Relaxed point defects in Sr7W4O19 (C2/m)

Each is one defect in a periodic cell, named by the atoms that it adds and removes. Nearby atoms may have rearranged, and its site needn't be the most stable one. Unless it was free, the lattice is the bulk crystal's, which may come from another functional.

One O vacancy (O56Sr21W12, charge +2), loosely relaxed in r2SCAN:
89
Lattice="-1.4903 0 10.3351 6.8641 -8.3953 0.0038 6.8641 8.3953 0.0038" pbc="T T T"
O 7.024 5.746 0.128
O 7.042 -5.782 0.152
Sr 2.745 -2.925 0.823
Sr 2.766 2.918 0.817
Sr 9.534 -0.009 0.864
O 9.385 -2.784 1.13
O 2.497 0.051 1.059
O 9.399 2.781 1.127
O 5.044 -4.217 1.268
O 11.896 -1.43 1.345
O 5.021 4.227 1.271
O 4.937 -1.36 1.361
O 4.976 1.379 1.358
O 11.911 1.425 1.365
W 6.095 -5.548 1.874
W 6.076 -0.005 1.859
W 6.095 5.554 1.859
O 7.62 -4.364 2.221
O 7.491 -1.383 2.19
O 7.535 1.332 2.194
O 7.572 4.295 2.209
O 7.444 7.086 2.628
O 7.381 -7.16 2.783
W 1.999 0.014 2.759
W 8.853 -2.776 2.897
W 8.856 2.769 2.892
Sr 11.99 -0.013 3.439
O 3.038 -4.259 3.531
Sr 5.183 -2.77 3.518
Sr 5.195 2.787 3.511
O 9.878 -1.418 3.551
O 2.947 1.334 3.636
O 9.9 1.434 3.567
O 3.054 4.282 3.558
O 5.664 -5.438 3.669
O 2.923 -1.289 3.69
O 5.693 0.004 3.674
O 5.675 5.488 3.665
O 7.612 -2.81 4.394
O 7.62 2.8 4.397
Sr 8.11 -5.446 4.662
Sr 8.097 0.006 4.659
Sr 8.107 5.449 4.651
Sr 4.141 -5.574 5.645
Sr 4.128 0.008 5.643
Sr 4.143 5.578 5.644
O 4.627 -2.903 5.948
O 11.555 -0.004 5.898
O 4.631 2.892 5.943
O 6.556 -0.002 6.632
O 6.542 -5.559 6.67
O 2.327 -1.462 6.707
O 9.245 -1.354 6.738
O 9.247 1.355 6.743
O 2.325 1.469 6.69
O 6.549 5.567 6.665
O 9.212 -4.21 6.805
Sr 7.019 -2.784 6.828
Sr 7.021 2.779 6.827
O 9.208 4.213 6.804
Sr 0.115 -0.001 6.957
W 3.369 -2.796 7.412
W 10.286 -0.002 7.389
W 3.371 2.796 7.405
O 4.75 -6.975 8.127
O 4.714 -1.356 8.062
O 4.705 1.34 8.058
O 4.745 6.963 8.123
O 4.684 4.303 8.239
O 4.674 -4.317 8.259
W 6.128 -0.003 8.432
W 6.15 -5.595 8.469
W 6.15 5.588 8.463
O 0.414 1.423 8.949
O 7.233 -4.214 9.019
O 0.404 -1.427 8.964
O 7.231 -1.368 8.984
O 7.224 1.366 8.987
O 7.24 4.212 9.011
O 2.86 -2.75 9.177
O 9.724 -0.001 9.156
O 2.866 2.748 9.17
Sr 9.51 -2.744 9.365
Sr 2.699 -0.002 9.391
Sr 9.51 2.735 9.366
Sr 5.378 -2.761 10.308
O 5.322 -0.009 10.306
Sr 12.141 -0.008 10.281
Sr 5.374 2.76 10.313

One O vacancy (O56Sr21W12), loosely relaxed in r2SCAN:
89
Lattice="-1.4903 0 10.3351 6.8641 -8.3953 0.0038 6.8641 8.3953 0.0038" pbc="T T T"
O 6.863 -0.007 0.003
Sr 6.862 8.341 0.004
Sr 2.709 -2.787 0.893
Sr 9.574 -0.005 0.896
Sr 2.739 2.801 0.969
O 5.061 -4.251 1.149
O 9.391 2.798 1.135
O 9.408 -2.713 1.163
O 2.547 -0.087 1.158
O 11.93 1.453 1.156
O 4.995 1.373 1.342
O 5 4.224 1.342
O 5.013 -1.381 1.371
O 11.871 -1.418 1.376
W 6.095 -5.594 1.815
W 6.104 0.009 1.884
W 6.103 5.593 1.885
O 7.536 -6.975 2.158
O 7.524 -4.21 2.156
O 7.528 1.362 2.215
O 7.535 4.244 2.215
O 7.535 -1.318 2.252
O 7.527 6.924 2.25
W 8.837 -2.798 2.914
W 1.973 0.005 2.909
W 8.856 2.8 2.899
O 3.054 -4.24 3.539
Sr 5.237 -2.801 3.499
Sr 12.104 0.008 3.502
O 9.914 1.439 3.539
Sr 5.233 2.799 3.512
O 3.006 4.221 3.545
O 9.893 -1.468 3.616
O 3.025 -1.333 3.607
O 3.011 1.372 3.552
O 5.785 -5.606 3.674
O 5.696 0.028 3.693
O 5.696 5.567 3.694
O 7.603 -2.803 4.434
O 0.741 0.004 4.432
O 7.644 2.8 4.425
Sr 8.1 -5.597 4.712
Sr 8.127 0 4.682
Sr 8.128 5.599 4.684
Sr 4.132 -5.598 5.629
Sr 4.107 -0.003 5.657
Sr 4.108 5.6 5.659
O 4.63 -2.793 5.905
O 11.495 0.005 5.909
O 4.59 2.803 5.916
O 6.539 0.031 6.647
O 6.539 5.568 6.648
O 6.448 -5.593 6.668
O 2.342 -1.463 6.729
O 9.207 -1.331 6.73
O 9.183 -4.237 6.804
Sr 6.996 -2.803 6.841
Sr 0.133 0.005 6.838
O 2.319 1.443 6.799
O 9.226 1.376 6.794
Sr 7.002 2.8 6.83
O 9.227 4.225 6.791
W 3.397 -2.799 7.427
W 10.261 0.002 7.43
W 3.379 2.8 7.442
O 4.703 -1.319 8.091
O 4.705 1.362 8.125
O 4.703 4.242 8.127
O 4.705 6.923 8.088
O 4.705 -6.978 8.182
O 4.707 -4.209 8.178
W 6.138 -5.596 8.528
W 6.131 0.008 8.455
W 6.132 5.592 8.456
O 0.36 -1.415 8.966
O 7.224 -1.38 8.969
O 7.238 1.373 9
O 7.238 4.226 9
O 7.17 -4.25 9.191
O 2.825 -2.711 9.179
O 9.691 -0.086 9.182
O 0.306 1.454 9.186
O 2.844 2.8 9.205
Sr 9.525 -2.788 9.45
Sr 2.66 -0.009 9.444
Sr 9.494 2.8 9.37
Sr 5.373 -2.741 10.337
Sr 5.372 2.8 10.338
O 5.371 5.609 10.337

One O vacancy (O56Sr21W12, charge +1, atomic moments summing to 0.6 μB), loosely relaxed in r2SCAN:
89
Lattice="-1.4903 0 10.3351 6.8641 -8.3953 0.0038 6.8641 8.3953 0.0038" pbc="T T T"
O 6.937 -5.672 0.049
O 6.937 5.666 0.048
Sr 2.745 -2.883 0.851
Sr 9.552 -0.003 0.877
Sr 2.748 2.879 0.851
O 9.379 -2.796 1.139
O 2.489 0.004 1.064
O 9.381 2.796 1.14
O 5.026 -4.223 1.324
O 11.872 -1.431 1.333
O 11.868 1.433 1.332
O 5.019 4.227 1.321
O 4.958 -1.368 1.363
O 4.967 1.372 1.365
W 6.109 -5.592 1.879
W 6.078 -0.002 1.868
W 6.109 5.589 1.878
O 7.58 -4.317 2.223
O 7.502 -1.368 2.214
O 7.518 1.347 2.215
O 7.565 4.295 2.221
O 7.452 -7.056 2.414
O 7.47 7.033 2.407
W 2.01 -0.001 2.816
W 8.852 -2.781 2.909
W 8.852 2.779 2.909
Sr 5.208 -2.793 3.51
Sr 12.038 0 3.45
Sr 5.208 2.796 3.51
O 3.045 -4.267 3.558
O 9.886 -1.422 3.558
O 9.892 1.427 3.565
O 3.049 4.272 3.564
O 5.685 -5.552 3.687
O 2.946 -1.333 3.667
O 5.689 0.001 3.684
O 2.942 1.339 3.659
O 5.686 5.555 3.686
O 7.615 -2.818 4.413
O 7.615 2.813 4.413
Sr 8.114 -5.483 4.675
Sr 8.1 0.002 4.672
Sr 8.114 5.485 4.674
Sr 4.148 -5.589 5.659
Sr 4.114 0.001 5.651
Sr 4.148 5.59 5.658
O 4.63 -2.833 5.931
O 11.529 -0.004 5.894
O 4.63 2.828 5.93
O 6.548 -5.575 6.662
O 2.334 -1.454 6.746
O 9.231 -1.354 6.741
O 6.549 -0.002 6.652
O 9.231 1.353 6.743
O 2.333 1.454 6.743
O 6.549 5.572 6.661
O 9.215 -4.227 6.776
Sr 7.017 -2.787 6.844
Sr 7.018 2.785 6.844
O 9.214 4.227 6.775
Sr 0.123 -0.001 6.911
W 3.384 -2.801 7.416
W 10.275 -0.001 7.396
W 3.385 2.799 7.416
O 4.735 -6.961 8.106
O 4.707 -1.347 8.1
O 4.706 1.343 8.1
O 4.733 6.956 8.106
O 4.697 -4.276 8.169
O 4.698 4.272 8.168
W 6.149 -5.59 8.471
W 6.128 -0.001 8.455
W 6.149 5.587 8.47
O 7.247 -4.217 9.009
O 0.394 -1.425 8.966
O 7.232 -1.368 9.003
O 0.396 1.423 8.965
O 7.231 1.366 9.004
O 7.247 4.214 9.008
O 2.861 -2.786 9.185
O 9.727 -0.002 9.164
O 2.862 2.781 9.184
Sr 9.537 -2.76 9.409
Sr 2.676 -0.002 9.405
Sr 9.538 2.758 9.41
Sr 5.366 -2.789 10.331
O 5.338 -0.003 10.332
Sr 12.191 -0.001 10.318
Sr 5.366 2.787 10.332

One O vacancy (O56Sr21W12, charge +2), loosely relaxed in HSE06:
89
Lattice="-1.4903 0 10.3351 6.8641 -8.3953 0.0038 6.8641 8.3953 0.0038" pbc="T T T"
O 6.826 -5.535 0.003
O 6.826 5.534 0.004
Sr 2.734 -2.935 0.863
Sr 9.551 -0.002 0.874
Sr 2.732 2.929 0.866
O 9.345 -2.775 1.161
O 9.349 2.777 1.161
O 11.935 -1.408 1.339
O 4.831 -1.321 1.315
O 4.849 1.334 1.312
O 11.93 1.413 1.336
O 5.026 -4.233 1.486
O 5.015 4.239 1.483
W 6.141 -5.592 1.845
W 6.011 -0.001 1.829
W 6.139 5.589 1.844
O 0.93 -1.299 1.967
O 0.915 1.289 1.964
O 7.381 -1.406 2.2
O 7.399 1.389 2.199
O 7.615 -4.37 2.255
O 7.603 4.355 2.252
W 8.815 -2.785 2.924
W 8.818 2.783 2.924
W 1.732 -0.001 3.146
Sr 5.174 -2.701 3.515
O 9.799 -1.391 3.545
Sr 11.916 0.001 3.493
Sr 5.177 2.705 3.514
O 3.051 -4.32 3.594
O 2.918 -1.311 3.633
O 5.637 0.004 3.65
O 2.918 1.317 3.61
O 9.808 1.398 3.553
O 3.055 4.327 3.601
O 5.867 -5.847 3.655
O 5.869 5.848 3.654
O 7.576 -2.825 4.403
O 7.577 2.82 4.403
O 0.594 0.005 4.508
Sr 8.035 0.003 4.668
Sr 8.152 -5.462 4.753
Sr 8.151 5.46 4.754
Sr 4.188 -5.619 5.645
Sr 4.188 5.62 5.646
Sr 4.128 0.001 5.685
O 4.62 -2.809 5.913
O 11.488 -0.002 5.926
O 4.62 2.803 5.913
O 6.593 -5.639 6.693
O 6.543 0 6.666
O 6.592 5.635 6.692
O 9.244 -4.213 6.775
Sr 6.997 -2.789 6.846
O 2.364 -1.46 6.815
O 9.233 -1.362 6.769
O 9.234 1.362 6.773
O 2.364 1.458 6.813
Sr 6.997 2.786 6.848
O 9.243 4.212 6.775
Sr 0.084 -0.001 6.951
W 3.414 -2.831 7.421
W 10.259 -0.001 7.403
W 3.413 2.829 7.421
O 4.75 -6.955 8.119
O 4.765 -4.267 8.076
O 4.719 -1.347 8.106
O 4.718 1.343 8.109
O 4.766 4.261 8.077
O 4.748 6.949 8.118
W 6.162 -5.597 8.479
W 6.14 -0.002 8.462
W 6.161 5.594 8.478
O 7.253 -4.223 9.003
O 7.227 -1.364 9.012
O 7.225 1.361 9.016
O 7.253 4.221 9.003
O 0.374 -1.443 9.114
O 0.375 1.44 9.116
O 2.928 -2.876 9.193
O 9.734 -0.003 9.174
O 2.926 2.873 9.192
Sr 2.764 -0.002 9.279
Sr 9.534 -2.754 9.375
Sr 9.537 2.75 9.374
Sr 5.369 -2.788 10.316
O 5.309 -0.005 10.327
Sr 12.133 -0.002 10.285
Sr 5.368 2.784 10.317

One O vacancy (O56Sr21W12, charge +1, atomic moments summing to 0.9 μB), loosely relaxed in HSE06:
89
Lattice="-1.4903 0 10.3351 6.8641 -8.3953 0.0038 6.8641 8.3953 0.0038" pbc="T T T"
Sr 6.841 -2.817 0.003
Sr 2.752 -2.942 0.874
Sr 9.548 -0.012 0.897
Sr 2.703 2.881 0.922
O 9.361 -2.776 1.163
O 9.335 2.8 1.165
O 11.947 -1.395 1.347
O 4.837 -1.309 1.309
O 4.893 1.351 1.285
O 11.84 1.444 1.341
O 5.037 -4.211 1.414
O 5.015 4.248 1.469
W 6.024 -0.002 1.83
W 6.117 -5.629 1.88
W 6.145 5.597 1.856
O 0.904 -1.337 1.994
O 7.58 -6.95 2.055
O 7.563 -4.286 2.244
O 7.41 -1.375 2.196
O 7.414 1.4 2.199
O 7.587 4.347 2.273
W 8.811 -2.805 2.924
W 8.819 2.773 2.932
W 1.869 -0.038 3.092
Sr 5.187 -2.765 3.5
O 9.812 -1.413 3.549
Sr 11.965 0.002 3.504
O 2.991 1.349 3.487
Sr 5.206 2.719 3.503
O 3.04 -4.325 3.605
O 5.654 0.013 3.647
O 9.812 1.385 3.552
O 3.035 4.292 3.598
O 5.745 -5.688 3.681
O 2.983 -1.385 3.686
O 5.839 5.815 3.667
O 7.582 -2.794 4.414
O 0.566 0.155 4.416
O 7.583 2.806 4.417
Sr 8.12 -5.562 4.706
Sr 8.047 -0.023 4.676
Sr 8.152 5.481 4.747
Sr 4.172 5.62 5.643
Sr 4.177 -5.623 5.679
Sr 4.143 -0.027 5.67
O 4.633 -2.784 5.916
O 11.479 -0.024 5.936
O 4.634 2.784 5.901
O 6.594 -5.671 6.705
O 9.242 -4.241 6.737
O 6.545 -0.006 6.668
O 6.588 5.664 6.691
Sr 7.007 -2.817 6.845
O 2.365 -1.456 6.816
O 9.233 -1.377 6.79
O 9.23 1.349 6.779
O 2.381 1.435 6.807
O 9.241 4.221 6.757
Sr 0.113 0.01 6.874
Sr 7.004 2.783 6.856
W 3.42 -2.83 7.414
W 10.256 -0.009 7.423
W 3.419 2.82 7.406
O 4.769 -4.266 8.039
O 4.743 -6.969 8.121
O 4.716 -1.343 8.118
O 4.728 1.348 8.119
O 4.768 4.26 8.053
O 4.739 6.944 8.144
W 6.16 -5.609 8.502
W 6.146 -0.011 8.468
W 6.162 5.607 8.48
O 7.255 -4.234 9.007
O 7.233 -1.376 9.006
O 7.234 1.354 9.019
O 7.252 4.225 8.994
O 0.376 -1.434 9.114
O 0.377 1.424 9.133
O 2.927 -2.879 9.185
O 9.732 -0.008 9.192
O 2.919 2.883 9.176
Sr 2.763 0.002 9.281
Sr 9.533 -2.777 9.413
Sr 9.555 2.766 9.431
O 5.301 -5.529 10.3
O 5.334 -0.009 10.33
Sr 12.145 0.016 10.323
Sr 5.367 2.784 10.315
O 5.337 5.519 10.337

F in place of one O atom (FO113Sr42W24, charge +1), relaxed in r2SCAN:
180
Lattice="-13.7282 0 -0.0076 -5.3739 8.3953 -10.3389 -5.3739 -8.3953 -10.3389" pbc="T T T"
Sr -14.907 0 -19.774
O -21.806 -0.002 -19.6
W -18.377 0 -18.815
O -16.949 -1.343 -18.458
O -16.949 1.343 -18.458
O -10.103 -1.342 -18.392
O -10.097 1.35 -18.396
W -22.47 0 -17.957
Sr -19.253 -2.79 -17.179
Sr -12.421 0 -17.196
Sr -19.253 2.79 -17.179
O -14.587 -1.44 -17.104
O -21.525 -1.331 -17.095
O -21.522 1.33 -17.094
O -14.587 1.44 -17.104
O -11.895 -2.764 -17
O -18.792 0 -17.004
O -11.895 2.763 -17
O -16.866 -2.797 -16.255
O -16.866 2.797 -16.255
F -10.064 0.005 -16.089
Sr -9.494 -2.835 -15.992
Sr -16.374 0 -16.006
Sr -9.493 2.833 -15.992
Sr -20.379 0 -15.051
Sr -13.472 -2.795 -15.026
Sr -13.472 2.795 -15.027
O -19.853 -2.812 -14.759
O -12.979 -0.001 -14.775
O -19.853 2.813 -14.758
O -11.059 -2.797 -14.012
O -17.941 0 -14.03
O -11.059 2.796 -14.012
O -15.262 -4.239 -13.921
O -8.393 -4.159 -13.9
O -15.255 -1.358 -13.916
O -8.408 -1.446 -13.905
O -15.254 1.358 -13.916
O -8.408 1.446 -13.905
O -15.262 4.238 -13.921
O -8.393 4.159 -13.9
Sr -17.461 -2.797 -13.843
Sr -17.461 2.796 -13.843
Sr -10.65 0 -13.737
W -14.215 -5.59 -13.267
W -14.212 0 -13.264
W -14.214 5.59 -13.267
W -7.358 -2.793 -13.246
W -7.358 2.793 -13.246
O -12.895 -4.141 -12.569
O -12.883 -1.442 -12.565
O -19.765 -1.348 -12.561
O -19.764 1.348 -12.561
O -12.882 1.441 -12.566
O -12.895 4.14 -12.57
O -19.758 -4.26 -12.536
O -19.758 4.26 -12.534
W -18.329 -5.601 -12.219
W -11.468 -2.808 -12.201
W -18.335 0 -12.221
W -11.467 2.807 -12.201
W -18.329 5.601 -12.219
O -17.236 -6.974 -11.671
O -10.363 -7.023 -11.679
O -17.231 -4.227 -11.673
O -10.366 -4.181 -11.675
O -17.233 -1.372 -11.684
O -10.365 -1.435 -11.654
O -17.232 1.372 -11.684
O -10.365 1.434 -11.655
O -17.231 4.227 -11.673
O -10.365 4.18 -11.675
O -17.235 6.973 -11.672
O -10.363 7.022 -11.679
O -14.741 -5.591 -11.496
O -7.886 -2.806 -11.478
O -14.749 0 -11.496
O -7.886 2.805 -11.478
O -14.741 5.59 -11.497
Sr -8.114 -5.598 -11.263
Sr -14.941 -2.775 -11.265
Sr -14.941 2.774 -11.265
Sr -8.114 5.598 -11.263
Sr -8.092 0 -11.237
Sr -19.091 -2.787 -10.353
Sr -19.091 2.787 -10.353
O -19.072 -5.632 -10.305
Sr -12.237 -5.599 -10.336
O -12.244 -2.805 -10.341
O -19.096 0 -10.34
Sr -12.241 0 -10.327
O -12.244 2.804 -10.341
O -19.07 5.634 -10.303
Sr -12.237 5.598 -10.336
Sr -16.345 -5.523 -9.477
Sr -16.344 5.524 -9.477
Sr -9.533 -2.792 -9.426
Sr -16.379 0 -9.441
Sr -9.533 2.791 -9.426
O -9.721 -5.599 -9.188
O -16.593 -2.806 -9.194
O -9.722 0 -9.183
O -16.593 2.807 -9.194
O -9.721 5.598 -9.189
O -14.1 -7.015 -8.998
O -7.237 -6.971 -9.003
O -14.111 -4.173 -9.003
O -7.251 -4.221 -8.984
O -14.11 -1.426 -9.004
O -7.242 -1.374 -9.001
O -14.111 1.427 -9.004
O -7.243 1.375 -9.001
O -14.111 4.173 -9.003
O -7.249 4.22 -8.984
O -14.1 7.014 -8.998
O -7.239 6.97 -9.004
W -6.151 -5.578 -8.482
W -13.008 -2.8 -8.47
W -6.143 0 -8.474
W -13.008 2.8 -8.47
W -6.152 5.578 -8.482
O -4.694 -4.295 -8.107
O -11.578 -4.145 -8.118
O -11.582 -1.452 -8.117
O -4.715 -1.355 -8.109
O -4.716 1.357 -8.109
O -11.582 1.451 -8.117
O -11.578 4.145 -8.118
O -4.691 4.3 -8.106
W -10.259 -5.598 -7.422
W -17.115 -2.792 -7.421
W -10.259 0 -7.418
W -17.115 2.792 -7.421
W -10.259 5.598 -7.422
O -9.208 -4.246 -6.765
O -16.068 -4.148 -6.77
Sr -7.017 -2.782 -6.833
O -16.075 -1.441 -6.766
O -9.214 -1.356 -6.762
Sr -13.866 0 -6.844
O -16.076 1.44 -6.766
O -9.214 1.356 -6.762
Sr -7.017 2.782 -6.833
O -16.067 4.147 -6.768
O -9.208 4.246 -6.766
O -13.41 -2.801 -6.659
O -6.542 0.001 -6.66
O -13.41 2.802 -6.659
O -4.623 -2.816 -5.915
O -11.49 0 -5.911
O -4.623 2.818 -5.915
Sr -10.992 -2.802 -5.667
Sr -4.135 0 -5.661
Sr -10.992 2.802 -5.667
Sr -14.968 -2.803 -4.681
Sr -8.108 0 -4.683
Sr -14.968 2.803 -4.681
O -7.61 -2.804 -4.433
O -14.474 -0.001 -4.428
O -7.61 2.803 -4.433
O -12.549 -2.794 -3.682
O -5.689 -0.001 -3.687
O -12.548 2.793 -3.682
O -9.884 -1.443 -3.573
O -3.027 -1.356 -3.582
O -9.884 1.442 -3.573
O -3.027 1.356 -3.582
Sr -5.233 -2.797 -3.499
Sr -12.084 0 -3.502
Sr -5.233 2.796 -3.499
W -1.986 0 -2.929
O -14.39 -1.454 -2.224
O -7.516 -1.349 -2.234
O -7.516 1.349 -2.233
O -14.39 1.454 -2.224
W -6.089 0 -1.875
O -2.514 0 -1.156
Sr -9.523 0 -0.982
O -6.869 0 -0.011
Sr -0.082 0 -0.046

F in place of one O atom (FO56Sr21W12, charge +1), loosely relaxed in HSE06:
90
Lattice="-1.4903 0 10.3351 6.8641 -8.3953 0.0038 6.8641 8.3953 0.0038" pbc="T T T"
O 6.89 -5.631 0.045
O 6.894 5.633 0.048
Sr 2.728 -2.879 0.845
Sr 2.727 2.879 0.845
Sr 9.556 0 0.885
O 2.671 -0.002 1.105
O 9.363 -2.81 1.155
O 9.362 2.808 1.155
O 11.87 -1.433 1.342
O 11.873 1.43 1.345
O 4.993 -4.225 1.367
O 5.018 -1.38 1.357
O 5.015 1.378 1.358
O 4.997 4.222 1.366
W 6.091 -5.576 1.86
W 6.104 0 1.865
W 6.091 5.576 1.859
O 7.549 -4.306 2.227
O 7.538 -1.341 2.224
O 7.533 1.345 2.226
O 7.556 4.315 2.229
O 7.514 -7.049 2.288
O 7.505 7.06 2.293
W 1.995 0 2.732
W 8.844 -2.791 2.921
W 8.844 2.791 2.922
Sr 5.197 -2.774 3.517
Sr 12.058 -0.002 3.484
Sr 5.196 2.773 3.518
O 3.026 -4.259 3.576
O 9.882 -1.447 3.578
O 2.931 -1.325 3.601
O 2.934 1.322 3.603
O 9.88 1.444 3.577
O 3.024 4.255 3.573
O 5.722 -5.629 3.672
O 5.691 -0.002 3.672
O 5.721 5.626 3.671
O 7.6 -2.817 4.399
O 7.6 2.819 4.399
F 0.68 0.005 4.592
Sr 8.108 -5.552 4.674
Sr 8.094 -0.002 4.665
Sr 8.107 5.549 4.673
Sr 4.144 -5.591 5.649
Sr 4.09 -0.001 5.625
Sr 4.143 5.591 5.648
O 4.627 -2.826 5.939
O 11.505 -0.002 5.923
O 4.627 2.828 5.939
O 6.534 -0.001 6.647
O 6.549 -5.594 6.672
O 6.548 5.594 6.672
O 9.227 -4.234 6.779
Sr 7.016 -2.794 6.826
O 2.351 -1.452 6.775
O 9.231 -1.355 6.754
O 9.232 1.353 6.751
O 2.351 1.452 6.775
Sr 7.017 2.794 6.826
O 9.227 4.234 6.778
Sr 0.106 0 6.943
W 3.391 -2.802 7.422
W 10.266 0 7.399
W 3.392 2.802 7.423
O 4.724 -6.948 8.114
O 4.71 -1.345 8.112
O 4.711 1.344 8.111
O 4.723 6.947 8.117
O 4.708 -4.274 8.152
O 4.707 4.273 8.155
W 6.135 0 8.445
W 6.137 -5.589 8.465
W 6.138 5.589 8.465
O 7.232 -4.221 8.999
O 0.364 -1.438 9.017
O 7.232 -1.367 8.981
O 0.362 1.438 9.019
O 7.232 1.367 8.98
O 7.233 4.22 8.998
O 2.878 -2.808 9.186
O 9.734 0.002 9.167
O 2.878 2.806 9.187
Sr 9.519 -2.766 9.398
Sr 2.724 0 9.379
Sr 9.521 2.767 9.4
Sr 5.383 -2.782 10.329
O 5.371 0.001 10.332
Sr 12.138 0 10.298
Sr 5.383 2.781 10.329

F in place of one O atom (FO56Sr21W12, atomic moments summing to 0.9 μB), loosely relaxed in HSE06:
90
Lattice="-1.4903 0 10.3351 6.8641 -8.3953 0.0038 6.8641 8.3953 0.0038" pbc="T T T"
O 6.906 -5.631 0.038
Sr 6.856 -2.794 0.01
Sr 6.857 2.794 0.011
O 6.911 5.635 0.042
Sr 2.736 -2.877 0.874
Sr 9.557 0 0.897
Sr 2.734 2.878 0.874
O 2.618 -0.004 1.07
O 9.364 -2.81 1.151
O 9.363 2.809 1.151
O 5.006 -1.378 1.346
O 11.856 -1.429 1.327
O 5.002 1.376 1.347
O 11.861 1.425 1.33
O 5.008 -4.234 1.352
O 5.013 4.232 1.352
W 6.114 -5.603 1.88
W 6.103 0 1.863
W 6.113 5.605 1.88
O 7.528 -4.248 2.234
O 7.536 -1.332 2.207
O 7.529 1.34 2.209
O 7.535 4.258 2.236
O 7.522 -6.983 2.288
O 7.511 6.996 2.294
W 2.003 0.001 2.727
W 8.825 -2.794 2.914
W 8.825 2.794 2.914
Sr 5.179 -2.784 3.504
Sr 12.023 -0.002 3.477
Sr 5.179 2.783 3.505
O 3.022 -4.265 3.583
O 9.872 -1.44 3.573
O 2.96 -1.342 3.632
O 2.963 1.337 3.638
O 9.869 1.437 3.572
O 3.018 4.261 3.58
O 5.716 -5.626 3.685
O 5.704 -0.001 3.667
O 5.714 5.624 3.685
O 7.594 -2.787 4.409
O 7.593 2.791 4.41
F 0.656 0.006 4.574
Sr 8.122 -5.566 4.67
Sr 8.094 -0.002 4.662
Sr 8.122 5.562 4.668
Sr 4.134 -5.592 5.642
Sr 4.074 -0.001 5.582
Sr 4.133 5.592 5.642
O 4.631 -2.839 5.944
O 11.506 -0.002 5.922
O 4.631 2.842 5.946
O 6.527 -0.001 6.648
O 6.542 -5.592 6.672
O 6.541 5.592 6.672
O 9.226 -4.236 6.775
Sr 7.021 -2.795 6.827
O 2.35 -1.451 6.773
O 9.233 -1.354 6.757
O 9.233 1.352 6.754
O 2.351 1.451 6.774
Sr 7.022 2.795 6.827
O 9.226 4.235 6.774
Sr 0.101 0.001 6.937
W 3.392 -2.801 7.421
W 10.266 0 7.405
W 3.392 2.801 7.422
O 4.726 -6.952 8.118
O 4.708 -1.349 8.111
O 4.71 1.35 8.11
O 4.726 6.953 8.121
O 4.704 -4.276 8.155
O 4.703 4.277 8.159
W 6.132 0 8.449
W 6.141 -5.588 8.472
W 6.141 5.589 8.472
O 7.237 -4.219 8.995
O 0.374 -1.434 9.002
O 7.231 -1.366 8.979
O 0.372 1.434 9.004
O 7.232 1.366 8.978
O 7.236 4.219 8.995
O 2.871 -2.808 9.184
O 9.728 0.001 9.167
O 2.871 2.806 9.185
Sr 9.533 -2.774 9.449
Sr 2.719 0.001 9.384
Sr 9.535 2.775 9.45
O 5.364 0.002 10.323
Sr 12.152 0 10.31

V in place of one Sr atom (O57Sr20VW12, charge +3), loosely relaxed in r2SCAN:
90
Lattice="-1.4903 0 10.3351 6.8641 -8.3953 0.0038 6.8641 8.3953 0.0038" pbc="T T T"
Sr 6.822 -2.635 0.031
O 6.864 -0.005 0.018
O 7.323 -5.944 0.079
O 6.939 5.731 0.086
Sr 2.737 -2.867 0.833
Sr 9.52 -0.01 0.947
O 2.548 0.18 0.983
Sr 2.915 2.915 1.023
O 9.344 -2.824 1.132
O 9.403 2.843 1.114
O 5.166 -4.255 1.195
O 12.028 1.429 1.253
O 4.999 4.257 1.299
O 11.869 -1.408 1.353
O 4.938 -1.342 1.38
O 5.024 1.447 1.416
W 6.06 0.026 1.846
W 6.1 5.587 1.837
W 6.136 -5.571 1.957
O 7.66 -4.462 2.182
O 7.491 -1.403 2.235
O 7.575 1.337 2.229
O 7.498 4.248 2.225
O 7.545 7.076 2.397
O 7.403 -7.14 2.673
W 2.038 0.062 2.683
W 8.861 -2.767 2.924
W 8.855 2.808 2.877
O 3.015 -4.18 3.491
Sr 5.18 -2.728 3.524
Sr 12.108 -0.034 3.464
O 2.991 1.399 3.521
O 9.946 1.476 3.521
Sr 5.32 2.834 3.547
O 3.08 4.281 3.541
O 9.884 -1.414 3.579
O 2.946 -1.229 3.638
O 5.605 -5.447 3.663
O 5.719 0.017 3.68
O 5.724 5.652 3.667
O 7.607 -2.916 4.373
O 7.705 2.809 4.45
Sr 8.101 0.06 4.642
Sr 8.19 -5.557 4.713
Sr 8.088 5.628 4.695
O 0.401 0.265 5.396
Sr 3.923 -5.529 5.543
Sr 4.122 0.035 5.602
Sr 4.165 5.532 5.632
O 4.68 2.961 5.944
O 4.658 -2.953 5.985
O 11.613 0.257 5.953
O 6.292 -5.826 6.469
V 6.312 -7.591 6.63
O 6.569 -0.065 6.644
O 2.355 -1.487 6.715
O 9.299 -1.364 6.685
O 2.499 1.475 6.737
O 6.541 5.413 6.652
O 9.199 -4.232 6.777
Sr 7.068 -2.769 6.794
O 9.203 1.293 6.759
Sr 7.026 2.772 6.845
O 9.245 4.186 6.898
W 3.381 -2.764 7.412
W 3.434 2.849 7.435
W 10.194 -0.029 7.53
O 4.806 7.077 8.017
O 4.651 -1.288 8.085
O 4.856 1.444 8.08
O 4.557 -6.914 8.215
O 4.824 -4.31 8.302
O 0.155 1.02 8.297
O 4.603 4.388 8.274
W 6.147 0.003 8.44
W 6.183 5.601 8.418
W 6.046 -5.62 8.63
O 7.396 -4.464 8.827
O 7.173 -1.457 8.962
Sr 2.466 0.023 9.04
O 7.309 1.293 9.022
O 7.175 4.176 9.012
O 0.433 -1.525 9.053
O 2.916 -2.836 9.197
O 9.608 -0.134 9.215
O 2.849 2.67 9.188
Sr 9.478 -2.817 9.446
Sr 9.401 2.824 9.419
Sr 5.373 2.774 10.316
Sr 5.321 8.289 10.276
